Relaxed structures from a DFT study of these cases:
- a Ga vacancy near the interface of amorphous SiO2 on amorphous InGaZnO4
- a Ga vacancy with added H near the interface of amorphous SiO2 on amorphous InGaZnO4

They can include metastable forms and reference structures, such as a clean host or a free molecule. Learned potentials proposed many of the starting structures, and made any amorphous part.

A periodic cell (Ga19HIn20O150Si35Zn20, charge +1, net moment 3 μB), relaxed in r2SCAN:
245
Lattice="11 0 0 0 11 0 0 0 26.3236" pbc="T T T"
O 6.85 4.546 0.042
Si 9.269 10.127 0.118
O 7.573 9.998 0.21
O 6.658 1.912 0.425
O 4.589 10.322 0.378
O 9.704 0.589 0.51
O 4.585 3.792 0.578
Zn 0.44 5.811 0.61
O 1.528 7.496 0.562
Zn 8.781 2.196 0.686
O 2.033 2.589 0.74
Ga 6.25 0.182 0.79
O 1.878 10.454 0.818
In 5.41 5.823 0.943
O 9.548 6.028 1.094
O 6.736 7.438 1.181
O 9.966 9.068 1.17
Zn 2.957 3.975 1.936
Ga 0.826 8.851 1.888
In 8.696 7.597 2.059
In 1.731 1.101 2.181
O 9.065 3.2 2.3
O 1.032 4.838 2.287
Zn 4.474 9.539 2.49
O 6.081 10.934 2.586
O 4.308 5.494 2.692
O 2.487 8.57 2.863
Ga 10.646 3.751 2.994
O 3.399 0.042 3.198
O 6.045 3.02 3.176
O 10.777 7.611 3.18
O 0.616 10.426 3.177
O 3.147 2.642 3.354
O 0.524 2.215 3.571
Zn 3.529 7.091 3.602
Zn 7.865 2.605 3.659
In 4.936 1.371 3.808
Ga 5.578 4.66 3.82
O 8.102 8.655 3.828
O 7.083 5.757 4.019
Zn 0.7 6.062 3.968
O 5.005 8.34 3.98
Zn 7.256 10.403 4.098
Ga 2.172 9.995 4.166
O 8.499 0.879 4.416
O 10.241 4.709 4.597
In 10.631 0.69 4.746
Zn 6.639 7.533 4.675
O 2.385 6.265 4.924
In 9.908 8.338 4.959
Ga 2.476 2.351 5.052
O 1.859 0.644 5.409
O 5.733 10.996 5.352
O 4.843 4.822 5.497
O 7.322 3.23 5.63
O 4.311 2.192 5.748
In 8.266 5.162 5.68
O 2.715 9.111 5.687
Zn 4.806 9.225 5.834
O 10.842 9.908 5.85
O 1.877 3.685 6.197
Ga 3.155 5.074 6.223
O 0.225 7.094 6.174
Zn 10.881 3.796 6.323
O 8.615 7.228 6.269
O 10.184 1.968 6.397
In 8.051 1.386 6.52
Ga 1.948 7.627 6.501
O 6.113 7.92 6.638
Ga 5.622 3.55 6.715
Ga 4.715 0.815 7.002
O 8.264 10.328 6.983
In 2.077 10.575 7.307
O 9.515 4.878 7.405
O 3.17 6.511 7.392
Ga 7.627 8.655 7.534
O 6.694 4.962 7.593
O 4.332 10.103 7.596
O 6.126 1.813 7.651
Ga 10.13 6.742 7.657
Zn 10.094 9.981 7.683
O 4.06 4.042 7.889
Zn 5.375 6.59 7.921
O 3.082 1.289 8.039
O 1.67 8.659 8.197
Zn 10.456 1.779 8.432
Ga 2.573 2.983 8.443
O 0.422 0.109 8.499
O 8.498 2.219 8.518
O 9.369 8.27 8.5
O 0.735 3.268 8.747
Ga 8.01 4.128 8.718
O 0.464 6.165 8.859
O 6.96 9.079 9.247
In 2.366 7.004 9.424
O 4.53 7.523 9.432
Ga 6.757 1.546 9.479
Ga 10.844 4.637 9.671
In 4.921 9.552 9.652
Zn 4.864 4.278 9.802
O 6.638 3.372 9.942
Zn 1.037 9.641 10.001
O 5.315 0.556 10.117
O 9.055 4.729 10.094
O 3.295 2.996 10.235
O 6.034 5.931 10.361
In 8.608 9.013 10.528
O 3.356 5.612 10.674
O 2.952 10.063 10.652
O 10.314 10.224 10.714
In 3.335 1.058 10.942
O 7.815 0.912 10.974
H 8.921 6.319 11.012
O 1.46 7.994 11.139
O 9.823 2.371 11.328
O 0.614 4.851 11.349
Zn 2.432 4.134 11.537
Ga 4.732 6.583 11.518
O 9.239 7.139 11.458
Ga 10.652 0.749 11.728
In 7.841 3.042 11.766
O 1.357 1.463 11.89
O 4.755 8.369 12.044
O 5.831 2.57 12.439
In 0.284 6.771 12.387
O 7.574 9.268 12.374
Zn 10.708 3.702 12.585
In 2.743 8.905 12.737
O 7.496 4.868 12.827
Zn 7.972 0.186 12.974
O 3.724 1.052 13.026
O 4.578 5.572 13.162
Zn 8.496 7.755 13.321
O 9.928 10.956 13.278
O 2.22 6.779 13.43
Ga 5.846 9.142 13.42
O 6.083 0.042 13.492
Si 5.244 1.452 13.509
O 2.448 4.056 13.472
O 10.183 5.383 13.6
O 10.364 8.292 13.571
O 1.334 10.081 13.737
O 8.27 2.083 13.771
In 1.94 1.849 13.946
Si 3.098 5.502 13.94
O 10.891 2.554 14.081
Si 10.778 9.781 14.07
In 5.919 4.085 14.17
O 6.801 7.796 14.366
O 4.156 9.221 14.454
Si 9.449 2.426 14.849
O 5.194 2.3 14.867
Si 9.753 5.334 15.174
O 9.055 3.9 15.442
O 3.4 5.554 15.516
O 8.698 6.548 15.455
O 6.315 5.387 15.61
Si 7.07 6.772 15.638
O 10.263 9.9 15.607
O 2.171 2.014 15.909
Si 4.097 9.69 16.033
O 9.649 1.416 16.081
O 0.063 5.502 16.096
O 5.4 10.608 16.262
O 2.766 10.512 16.424
O 7.879 10.644 16.644
Si 9.47 10.896 16.608
O 6.677 7.486 17.032
O 4.223 8.446 17.048
Si 2.511 0.993 17.085
O 4.447 3.721 17.067
Si 3.607 5.085 17.058
Si 6.495 0.159 17.304
O 6.352 1.771 17.449
Si 0.572 5.414 17.624
O 2.114 4.919 17.682
Si 5.27 7.513 17.854
O 3.817 1.386 17.975
Si 4.986 2.5 17.96
O 4.484 6.11 17.958
O 10.045 10.68 18.094
O 1.307 0.964 18.155
O 0.474 6.914 18.245
O 10.603 4.438 18.483
O 6.322 10.558 18.802
Si 10.977 0.656 18.983
O 10.09 1.98 19.27
O 5.69 8.072 19.326
O 5.303 3.071 19.449
O 2.485 8.018 19.595
Si 1.018 7.327 19.699
Si 10.35 3.483 19.765
Si 5.741 9.588 19.942
O 4.194 9.892 20.334
O 0.365 10.978 20.387
O 3.106 4.127 20.46
O 0.035 8.368 20.455
O 1.162 5.99 20.588
O 0.657 3.446 20.715
Si 4.674 3.856 20.693
O 9.1 4.007 20.679
O 5.337 5.324 20.919
Si 3.219 8.724 20.863
Si 1.714 4.578 21.118
Si 0.531 9.672 21.299
O 6.55 9.745 21.331
O 3.98 7.57 21.723
O 2.068 9.421 21.758
O 4.874 2.995 22.048
Si 4.995 6.376 22.098
Si 8.767 3.932 22.258
O 7.471 3.016 22.537
O 6.41 7.014 22.512
O 1.869 4.746 22.717
O 10.705 9.873 22.655
Si 6.622 10.362 22.843
O 5.963 0.835 22.93
O 8.489 5.408 22.919
O 8.851 8.049 22.879
Si 6.034 2.435 23.015
O 10.082 3.412 23.044
O 8.208 10.599 23.126
Si 7.832 6.857 23.218
O 4.35 5.532 23.355
Si 9.352 9.507 23.408
Si 2.891 5.056 23.914
O 5.962 9.422 23.973
O 5.723 2.923 24.537
Si 10.509 3.438 24.607
O 0.68 2.341 24.822
O 2.921 3.684 24.796
O 2.377 6.338 24.786
O 7.597 6.873 24.843
O 9.647 9.5 24.997
O 2.951 0.932 25.233
O 10.864 4.929 25.209
O 2.819 9.1 25.156
Si 2.177 2.384 25.449
O 9.091 3.181 25.397
In 8.693 5.277 25.736
In 6.265 8.399 25.675
Si 2.744 7.578 25.766
Si 3.046 10.482 26.002
Si 5.891 3.232 26.109
O 4.308 7.321 26.265

A periodic cell (Ga19HIn20O150Si35Zn20, charge -1, net moment 1 μB), relaxed in r2SCAN:
245
Lattice="11 0 0 0 11 0 0 0 26.3236" pbc="T T T"
O 6.877 4.543 0
Si 9.318 10.076 0.093
O 4.76 10.302 0.07
O 7.625 9.963 0.156
O 9.751 0.555 0.408
O 6.723 1.888 0.401
O 1.554 7.478 0.528
O 4.642 3.75 0.577
Zn 0.458 5.783 0.608
Ga 6.293 0.154 0.746
Zn 8.839 2.151 0.651
O 2.175 2.51 0.745
O 2.108 10.443 0.822
In 5.417 5.793 0.956
O 9.554 6.031 1.006
O 6.67 7.457 1.155
O 10.007 9.043 1.166
In 8.659 7.576 1.939
Ga 0.937 8.727 1.927
Zn 3.004 3.886 2.014
In 1.923 1.013 2.226
O 9.039 3.233 2.217
O 1.07 4.738 2.206
O 6.097 10.777 2.505
O 4.327 5.39 2.698
Zn 4.66 9.381 2.743
O 2.717 8.461 2.843
Ga 10.689 3.625 2.888
O 10.954 7.488 3.095
O 6.016 2.833 3.175
O 0.761 10.258 3.153
O 0.443 2.015 3.312
O 3.541 10.933 3.329
O 3.151 2.539 3.469
Zn 7.882 2.503 3.557
Zn 3.674 6.989 3.747
O 8.175 8.552 3.696
Ga 5.591 4.502 3.812
O 7.051 5.625 3.934
Zn 0.805 5.923 3.935
Zn 7.426 10.293 3.922
In 5.066 1.198 4.048
O 5.151 8.192 4.246
Ga 2.274 9.852 4.172
O 8.58 0.823 4.293
O 10.371 4.556 4.508
In 10.679 0.623 4.683
In 9.969 8.189 4.823
O 2.444 6.128 4.93
Zn 6.836 7.393 4.902
Ga 2.616 2.225 5.217
O 6.136 10.836 5.289
O 1.805 0.572 5.413
O 4.818 4.58 5.477
In 8.401 4.962 5.463
O 7.34 3.139 5.559
O 2.714 9.012 5.714
O 10.635 9.844 5.769
O 8.604 6.99 5.889
O 4.307 1.891 5.962
Zn 5.024 9.276 5.995
O 0.218 7.003 6.107
O 10.189 1.908 6.307
O 1.926 3.579 6.296
Zn 10.94 3.707 6.322
Ga 3.21 5.008 6.303
In 8.015 1.278 6.43
Ga 1.912 7.55 6.525
Ga 5.691 3.512 6.785
O 6.214 7.887 6.926
O 9.535 4.784 7.288
In 2.094 10.522 7.281
O 8.216 10.469 7.429
O 2.99 6.395 7.457
O 6.222 1.838 7.644
O 6.729 4.896 7.628
Ga 10.066 6.629 7.556
O 4.276 10.155 7.598
Ga 4.613 0.961 7.728
Zn 10.105 9.853 7.657
Ga 7.551 8.787 7.81
O 4.091 3.962 7.927
O 1.575 8.648 8.162
O 2.857 1.308 8.31
Zn 10.483 1.724 8.341
O 9.264 8.147 8.286
O 0.403 0.045 8.418
O 8.588 2.184 8.464
Ga 2.503 3.103 8.499
Zn 5.733 6.543 8.475
Ga 8.057 4.038 8.664
O 0.674 3.282 8.803
O 0.369 6.171 8.836
In 2.266 7.021 9.417
Ga 6.967 1.406 9.505
O 4.376 7.616 9.461
O 6.878 9.004 9.528
O 5.172 0.664 9.714
Ga 10.777 4.665 9.716
In 4.826 9.568 9.782
O 6.731 3.218 9.908
Zn 4.971 4.127 9.948
O 8.989 4.832 10.009
Zn 0.993 9.703 9.985
O 3.273 3.121 10.296
O 5.985 5.751 10.415
O 3.212 5.745 10.742
O 2.896 10.143 10.702
O 10.348 10.371 10.736
In 8.47 9.492 10.761
O 7.829 0.633 10.941
In 3.172 1.152 10.882
H 8.783 6.64 10.947
O 1.388 8.091 11.128
O 9.793 2.607 11.398
O 0.546 4.99 11.371
Ga 4.705 6.676 11.353
O 9.151 7.395 11.45
Zn 2.363 4.262 11.57
Ga 10.531 0.943 11.711
In 7.825 3.178 11.725
O 1.27 1.598 11.876
O 4.734 8.467 12.03
O 5.806 2.606 12.345
In 0.176 6.906 12.347
O 7.522 9.383 12.629
Zn 10.669 3.85 12.655
O 7.389 5.005 12.708
In 2.678 8.953 12.721
Zn 7.848 0.374 13.022
O 3.639 1.182 12.956
O 4.47 5.717 13.143
O 9.863 0.088 13.27
Zn 8.425 7.793 13.362
O 5.948 0.149 13.528
Si 5.154 1.574 13.454
O 2.356 4.173 13.509
O 2.103 6.901 13.481
Ga 5.785 9.211 13.465
O 10.123 5.529 13.626
O 10.3 8.41 13.588
O 1.292 10.188 13.71
O 8.205 2.214 13.802
In 1.876 1.945 13.919
Si 3.015 5.63 13.937
In 5.829 4.251 13.999
Si 10.729 9.909 14.032
O 10.85 2.66 14.147
O 6.678 7.794 14.404
O 4.077 9.258 14.466
O 5.08 2.486 14.77
Si 9.392 2.536 14.874
Si 9.706 5.442 15.19
O 9.028 4.008 15.484
O 3.346 5.65 15.525
O 8.642 6.64 15.5
O 6.303 5.364 15.599
Si 6.999 6.779 15.646
O 10.268 10.038 15.595
O 2.139 2.031 15.894
Si 4.03 9.713 16.037
O 9.551 1.525 16.12
O 0.02 5.603 16.115
O 5.34 10.627 16.257
O 2.708 10.528 16.471
O 7.84 10.671 16.602
Si 9.424 10.984 16.587
Si 3.557 5.122 17.037
Si 2.466 1.03 17.079
O 4.398 3.764 17.066
O 6.616 7.468 17.062
O 4.172 8.473 17.057
Si 6.457 0.185 17.26
O 6.307 1.797 17.386
Si 0.545 5.457 17.622
O 2.067 4.912 17.672
Si 4.955 2.531 17.921
Si 5.209 7.53 17.861
O 3.777 1.425 17.969
O 4.406 6.138 17.981
O 9.978 10.752 18.086
O 1.261 1.027 18.159
O 0.511 6.95 18.267
O 10.561 4.5 18.493
O 6.308 10.591 18.767
Si 10.932 0.7 18.977
O 10.051 2.025 19.297
O 5.645 8.104 19.326
O 5.327 3.074 19.414
O 2.533 8.075 19.608
Si 1.085 7.346 19.709
Si 10.324 3.534 19.767
Si 5.762 9.621 19.92
O 3.105 4.021 20.443
O 4.239 9.951 20.387
O 0.331 10.986 20.366
O 0.084 8.362 20.475
O 1.274 6.005 20.582
O 0.642 3.481 20.696
Si 4.686 3.836 20.665
O 9.1 4.072 20.709
O 5.269 5.339 20.867
Si 3.257 8.775 20.886
Si 1.747 4.56 21.101
Si 0.548 9.694 21.29
O 6.641 9.768 21.266
O 4.005 7.61 21.747
O 2.091 9.486 21.751
O 4.942 2.995 22.023
Si 4.999 6.38 22.074
Si 8.804 3.932 22.294
O 6.457 6.952 22.43
O 7.523 2.991 22.547
O 10.722 9.87 22.644
O 1.907 4.707 22.698
O 8.874 8.021 22.848
Si 6.669 10.339 22.8
O 6.006 0.813 22.901
Si 6.077 2.413 23.008
O 10.139 3.401 23.033
O 8.511 5.384 23.017
O 8.245 10.576 23.134
Si 7.832 6.859 23.229
O 4.369 5.533 23.334
Si 9.382 9.471 23.404
Si 2.913 5.05 23.903
O 6.004 9.331 23.851
O 5.756 2.889 24.525
Si 10.563 3.428 24.604
O 2.368 6.346 24.725
O 0.737 2.345 24.845
O 2.962 3.691 24.797
O 7.567 6.907 24.837
O 9.705 9.421 24.978
O 2.994 0.92 25.137
O 2.841 9.08 25.096
O 10.903 4.926 25.181
O 9.135 3.164 25.366
Si 2.249 2.364 25.453
In 8.704 5.263 25.659
Si 2.757 7.567 25.724
In 6.178 8.444 25.662
Si 3.16 10.473 25.914
Si 5.942 3.207 26.102
O 4.308 7.265 26.207

A periodic cell (Ga19HIn20O150Si35Zn20, charge +1, net moment 1 μB), relaxed in r2SCAN:
245
Lattice="11 0 0 0 11 0 0 0 26.3236" pbc="T T T"
O 6.848 4.542 0.036
Si 9.274 10.12 0.125
O 7.578 9.989 0.21
O 6.658 1.904 0.417
O 4.598 10.304 0.372
O 9.703 0.579 0.536
O 4.589 3.782 0.583
Zn 0.438 5.794 0.625
O 1.526 7.479 0.566
Zn 8.783 2.191 0.693
O 2.039 2.571 0.746
Ga 6.254 0.174 0.792
O 1.889 10.436 0.822
In 5.409 5.812 0.956
O 9.544 6.015 1.099
O 6.727 7.432 1.185
O 9.969 9.049 1.167
Zn 2.962 3.952 1.947
Ga 0.826 8.826 1.896
In 8.689 7.587 2.056
In 1.736 1.077 2.186
O 9.063 3.191 2.312
O 1.035 4.817 2.3
Zn 4.482 9.516 2.496
O 6.081 10.918 2.586
O 4.304 5.472 2.705
O 2.489 8.54 2.871
Ga 10.651 3.725 3.005
O 3.402 0.014 3.208
O 6.044 2.993 3.196
O 10.784 7.584 3.186
O 0.615 10.399 3.175
O 3.15 2.617 3.366
O 0.523 2.185 3.569
Zn 3.532 7.07 3.626
Zn 7.864 2.58 3.666
In 4.939 1.34 3.832
Ga 5.576 4.636 3.831
O 8.108 8.645 3.819
O 7.076 5.741 4.008
Zn 0.709 6.038 3.979
O 5.012 8.318 3.986
Zn 7.259 10.384 4.1
Ga 2.168 9.966 4.17
O 8.489 0.867 4.427
O 10.254 4.683 4.611
In 10.621 0.663 4.745
Zn 6.654 7.521 4.689
O 2.388 6.237 4.96
In 9.91 8.306 4.964
Ga 2.476 2.315 5.059
O 1.85 0.611 5.406
O 5.756 10.978 5.363
O 4.843 4.792 5.509
In 8.294 5.155 5.639
O 7.315 3.239 5.665
O 2.71 9.072 5.689
O 4.303 2.15 5.767
Zn 4.81 9.227 5.827
O 10.847 9.877 5.847
O 1.869 3.647 6.213
Ga 3.16 5.032 6.244
O 0.223 7.063 6.201
O 8.584 7.221 6.235
O 10.168 1.939 6.384
Zn 10.867 3.766 6.374
In 8.025 1.366 6.54
Ga 1.953 7.591 6.521
O 6.095 7.913 6.644
Ga 5.626 3.53 6.737
O 8.264 10.302 6.99
Ga 4.699 0.803 7.063
In 2.065 10.525 7.296
O 9.475 4.881 7.395
O 3.217 6.488 7.415
Ga 7.63 8.62 7.525
O 4.317 10.073 7.598
O 6.123 1.794 7.689
O 6.623 4.971 7.668
Ga 10.161 6.695 7.702
Zn 10.088 9.945 7.676
O 4.01 3.977 7.873
Zn 5.321 6.595 7.893
O 3.039 1.25 8.044
O 1.697 8.601 8.215
Zn 10.419 1.732 8.413
Ga 2.485 2.944 8.388
O 0.415 0.076 8.48
O 8.502 2.25 8.505
O 9.372 8.226 8.494
O 0.663 3.247 8.69
Ga 8.004 4.12 8.693
O 0.499 6.073 8.873
O 6.958 9.049 9.242
In 2.419 6.916 9.441
Ga 6.744 1.489 9.578
O 4.635 7.444 9.56
In 4.911 9.521 9.66
Zn 4.801 4.033 9.771
Ga 10.837 4.555 9.764
O 6.597 3.377 9.935
Zn 1.03 9.591 9.992
O 5.211 0.548 10.06
O 9.024 4.769 10.084
O 3.157 2.952 10.209
In 8.598 9.07 10.519
O 3.64 5.466 10.622
O 2.924 10.002 10.665
O 10.322 10.228 10.688
In 3.265 1.011 10.878
O 7.88 0.978 10.955
H 8.959 6.375 10.972
O 1.52 7.93 11.111
O 10.039 2.613 11.315
O 0.739 4.931 11.335
O 6.598 5.848 11.305
Ga 4.799 6.662 11.491
O 9.25 7.185 11.453
Ga 10.56 0.85 11.598
Zn 2.539 4.148 11.595
In 7.985 3.032 11.672
O 1.341 1.324 11.861
O 4.776 8.436 12.049
O 7.041 5.109 12.306
In 0.276 6.805 12.363
O 7.561 9.29 12.365
O 5.849 2.661 12.478
Zn 10.988 3.743 12.699
In 2.746 8.953 12.724
Zn 7.931 0.266 12.824
O 3.734 1.042 12.951
O 9.904 0.037 13.202
O 4.487 5.745 13.2
Zn 8.525 7.872 13.35
Ga 5.854 9.199 13.428
O 6.102 0.092 13.507
Si 5.225 1.475 13.486
O 2.379 4.234 13.493
O 2.146 6.959 13.527
O 10.395 8.383 13.51
O 10.23 5.415 13.582
O 8.312 2.231 13.68
O 1.326 10.188 13.784
In 1.827 1.414 13.939
Si 3.015 5.659 13.98
Si 10.733 9.878 14.02
O 10.954 2.513 14.137
In 5.62 4.118 14.126
O 6.8 7.843 14.373
O 4.142 9.281 14.448
Si 9.466 2.484 14.812
O 5.097 2.288 14.861
Si 9.802 5.383 15.152
O 9.13 3.951 15.444
O 6.456 5.329 15.425
O 8.742 6.611 15.39
O 3.402 5.646 15.549
O 10.203 9.965 15.549
Si 7.104 6.759 15.58
O 2.203 1.914 15.829
O 9.531 1.453 16.044
Si 4.097 9.684 16.047
O 0.093 5.572 16.096
O 5.375 10.629 16.283
O 2.757 10.457 16.506
Si 9.421 10.938 16.584
O 7.847 10.627 16.676
O 4.443 3.756 17.019
O 6.696 7.361 17.02
O 4.276 8.405 17.003
Si 2.515 0.98 17.081
Si 3.589 5.114 17.073
Si 6.473 0.185 17.317
O 6.343 1.8 17.429
Si 0.565 5.435 17.63
O 2.102 4.919 17.696
Si 5.301 7.485 17.848
Si 4.978 2.537 17.929
O 3.809 1.424 17.96
O 4.482 6.103 17.997
O 10.053 10.718 18.046
O 1.302 1.02 18.143
O 0.471 6.926 18.266
O 10.59 4.453 18.474
O 6.301 10.608 18.825
Si 10.973 0.681 18.96
O 10.076 1.994 19.264
O 5.731 8.093 19.295
O 5.292 3.121 19.413
O 2.483 8.012 19.612
Si 1.013 7.331 19.721
Si 10.343 3.497 19.759
Si 5.744 9.598 19.941
O 4.194 9.883 20.327
O 0.362 10.981 20.355
O 3.105 4.146 20.465
O 0.029 8.376 20.468
O 1.149 5.995 20.613
O 0.657 3.45 20.7
Si 4.676 3.878 20.681
O 9.103 4.023 20.684
O 5.339 5.344 20.92
Si 3.216 8.728 20.874
Si 1.709 4.58 21.125
Si 0.526 9.691 21.292
O 6.547 9.741 21.335
O 3.984 7.582 21.738
O 2.063 9.441 21.755
O 4.89 3 22.023
Si 4.995 6.382 22.11
Si 8.773 3.938 22.264
O 7.478 3.018 22.54
O 6.412 7.014 22.532
O 10.694 9.903 22.642
O 1.864 4.727 22.725
Si 6.615 10.363 22.847
O 5.959 0.838 22.922
O 8.495 5.412 22.932
O 8.856 8.056 22.885
Si 6.036 2.438 23.007
O 10.088 3.413 23.048
O 8.2 10.602 23.134
Si 7.839 6.864 23.23
O 4.344 5.525 23.354
Si 9.354 9.519 23.41
Si 2.889 5.044 23.918
O 5.954 9.425 23.978
O 5.719 2.923 24.529
Si 10.512 3.429 24.613
O 0.682 2.33 24.828
O 2.923 3.671 24.801
O 2.373 6.326 24.788
O 7.608 6.881 24.854
O 9.661 9.516 24.995
O 2.953 0.918 25.235
O 10.867 4.918 25.219
O 2.819 9.084 25.157
O 9.093 3.17 25.4
Si 2.18 2.37 25.454
In 8.694 5.269 25.737
In 6.255 8.396 25.68
Si 2.741 7.563 25.77
Si 3.051 10.467 26.003
Si 5.891 3.225 26.103
O 4.304 7.305 26.269

A periodic cell (Ga19HIn20O150Si35Zn20, charge -1, net moment 1 μB), relaxed in r2SCAN:
245
Lattice="11 0 0 0 11 0 0 0 26.3236" pbc="T T T"
O 7.625 9.978 0.142
Si 9.321 10.089 0.075
O 4.744 10.309 0.103
O 9.75 0.569 0.394
O 6.717 1.904 0.381
O 1.562 7.483 0.53
Zn 8.833 2.161 0.646
O 4.636 3.769 0.58
Zn 0.469 5.791 0.6
Ga 6.296 0.17 0.736
O 2.162 2.518 0.74
O 2.087 10.444 0.821
In 5.43 5.811 0.966
O 9.568 6.036 1.01
O 10.018 9.058 1.144
O 6.697 7.465 1.151
In 8.69 7.589 1.945
Ga 0.944 8.754 1.917
Zn 3.019 3.893 2.002
In 1.924 1.028 2.223
O 9.051 3.236 2.211
O 1.087 4.753 2.206
O 6.108 10.814 2.498
O 4.33 5.412 2.698
Zn 4.653 9.419 2.692
O 2.702 8.483 2.842
Ga 10.697 3.643 2.881
O 10.954 7.511 3.092
O 6.038 2.86 3.168
O 0.764 10.287 3.153
O 0.466 2.045 3.333
O 3.545 10.95 3.317
O 3.186 2.54 3.448
Zn 7.9 2.524 3.568
Zn 3.692 7.021 3.73
O 8.205 8.588 3.691
Ga 5.605 4.524 3.805
O 7.06 5.658 3.903
Zn 0.824 5.944 3.917
Zn 7.437 10.324 3.904
In 5.064 1.235 4.037
O 5.162 8.239 4.186
Ga 2.279 9.878 4.172
O 8.599 0.839 4.29
O 10.344 4.608 4.474
In 10.693 0.626 4.682
Zn 6.851 7.44 4.834
In 9.993 8.196 4.842
O 2.45 6.196 4.938
Ga 2.622 2.243 5.199
O 6.153 10.89 5.278
O 1.828 0.585 5.423
In 8.389 4.997 5.449
O 4.83 4.615 5.461
O 7.353 3.164 5.563
O 2.77 9.052 5.712
O 10.706 9.842 5.769
O 8.609 7.018 5.885
Zn 5.039 9.342 5.946
O 4.309 1.901 5.982
O 1.853 3.644 6.109
O 0.269 7.021 6.141
O 10.193 1.919 6.29
Zn 10.913 3.724 6.252
Ga 3.181 4.987 6.272
In 8.004 1.282 6.427
Ga 1.991 7.564 6.503
Ga 5.637 3.505 6.791
O 6.21 7.926 6.824
O 9.522 4.795 7.287
O 8.242 10.418 7.334
In 2.155 10.536 7.288
O 3.22 6.478 7.397
Ga 10.138 6.612 7.586
Zn 10.121 9.864 7.647
O 4.321 10.152 7.625
O 6.242 1.892 7.679
O 6.651 4.904 7.663
Ga 4.684 0.949 7.812
O 3.971 3.986 7.803
Ga 7.585 8.731 7.768
Zn 5.394 6.504 8.037
O 1.681 8.623 8.178
Zn 10.544 1.735 8.281
O 9.312 8.127 8.287
O 0.449 0.039 8.393
O 2.93 1.302 8.427
O 8.633 2.182 8.447
Ga 2.595 3.116 8.634
Ga 8.054 4.056 8.639
O 0.754 3.248 8.826
O 0.474 6.094 8.809
In 2.357 6.991 9.416
O 4.561 7.484 9.508
O 6.945 9.01 9.482
Ga 7.099 1.395 9.573
O 5.309 0.62 9.747
Ga 10.835 4.611 9.743
In 4.911 9.5 9.794
O 6.901 3.195 9.996
O 9.029 4.86 9.985
Zn 1.042 9.65 9.956
O 3.359 3.097 10.406
Zn 5.183 3.816 10.699
O 2.97 10.065 10.677
O 10.386 10.267 10.68
O 3.259 5.762 10.788
In 8.521 9.383 10.758
O 8.056 0.572 10.915
In 3.132 1.084 10.861
H 8.823 6.578 10.885
O 6.109 5.519 10.991
O 1.421 8.056 11.121
O 9.94 2.697 11.389
O 0.609 4.991 11.363
Ga 4.754 6.643 11.444
O 9.159 7.322 11.427
Ga 10.401 0.911 11.558
Zn 2.452 4.294 11.648
O 1.22 1.383 11.811
In 8.076 3.522 11.751
O 4.752 8.449 12.043
O 5.724 2.666 12.284
In 0.186 6.883 12.338
O 7.515 9.327 12.608
In 2.69 8.915 12.713
Zn 0.02 3.807 12.789
O 7.37 5.126 12.836
Zn 7.825 0.407 12.926
O 3.61 1.159 12.939
O 9.831 0.065 13.192
O 4.394 5.712 13.247
Zn 8.348 7.662 13.323
O 5.944 0.179 13.433
Si 5.121 1.602 13.41
O 2.187 4.282 13.545
O 2.066 6.984 13.542
O 10.252 8.383 13.533
Ga 5.794 9.228 13.465
O 10.191 5.477 13.618
O 8.217 2.255 13.685
O 1.237 10.179 13.752
In 1.697 1.385 13.898
In 5.839 4.29 14.042
Si 2.929 5.671 14.007
Si 10.633 9.877 13.989
O 10.868 2.521 14.178
O 4.052 9.299 14.445
O 6.634 7.826 14.466
O 5.152 2.481 14.742
Si 9.367 2.504 14.816
Si 9.709 5.415 15.161
O 9.037 3.977 15.44
O 8.624 6.612 15.421
O 10.166 10.017 15.545
O 3.248 5.708 15.596
O 6.254 5.389 15.671
Si 6.989 6.784 15.676
O 2.207 1.873 15.771
Si 4.019 9.679 16.039
O 9.419 1.489 16.07
O 10.992 5.589 16.13
O 5.289 10.651 16.242
O 2.68 10.427 16.548
O 7.774 10.622 16.643
Si 9.347 10.959 16.565
O 4.332 3.754 17.043
O 4.234 8.416 17.01
Si 2.457 0.974 17.053
Si 3.518 5.133 17.075
O 6.676 7.44 17.129
Si 6.398 0.186 17.269
O 6.267 1.8 17.385
Si 0.509 5.445 17.639
O 2.036 4.915 17.732
Si 4.908 2.534 17.906
Si 5.238 7.497 17.879
O 3.742 1.413 17.958
O 4.411 6.116 18.018
O 9.961 10.744 18.043
O 1.213 1.067 18.083
O 0.449 6.939 18.28
O 10.526 4.474 18.495
O 6.224 10.602 18.776
Si 10.916 0.693 18.933
O 10.029 2 19.299
O 5.62 8.103 19.346
O 5.275 3.086 19.396
O 2.48 8.049 19.616
Si 1.024 7.334 19.72
Si 10.304 3.51 19.77
Si 5.706 9.624 19.933
O 0.365 10.964 20.299
O 4.178 9.933 20.394
O 3.085 4.066 20.458
O 0.026 8.36 20.477
O 1.198 5.998 20.606
O 0.628 3.462 20.694
Si 4.665 3.85 20.66
O 9.078 4.048 20.707
O 5.281 5.339 20.869
Si 3.209 8.748 20.892
Si 1.71 4.563 21.113
Si 0.514 9.696 21.268
O 6.584 9.789 21.277
O 3.973 7.59 21.745
O 2.041 9.449 21.765
O 4.923 2.995 22.008
Si 4.987 6.376 22.074
Si 8.784 3.932 22.292
O 6.433 6.968 22.444
O 7.502 2.993 22.555
O 10.663 9.931 22.597
O 1.876 4.707 22.711
O 8.855 8.039 22.833
Si 6.62 10.35 22.814
O 5.963 0.826 22.926
Si 6.05 2.426 23.01
O 10.122 3.407 23.031
O 8.497 5.395 22.991
O 8.196 10.585 23.147
Si 7.824 6.866 23.218
O 4.354 5.519 23.324
Si 9.351 9.494 23.387
Si 2.9 5.046 23.902
O 5.957 9.341 23.865
O 5.73 2.921 24.52
Si 10.554 3.436 24.6
O 2.374 6.346 24.733
O 0.724 2.348 24.838
O 2.953 3.686 24.795
O 7.577 6.915 24.83
O 9.704 9.441 24.956
O 2.983 0.919 25.14
O 2.844 9.082 25.098
O 10.902 4.933 25.176
Si 2.235 2.364 25.449
O 9.127 3.18 25.365
In 8.704 5.277 25.667
Si 2.764 7.57 25.727
In 6.189 8.447 25.663
Si 3.15 10.474 25.92
Si 5.932 3.225 26.097
O 4.317 7.275 26.213
O 6.872 4.558 26.32
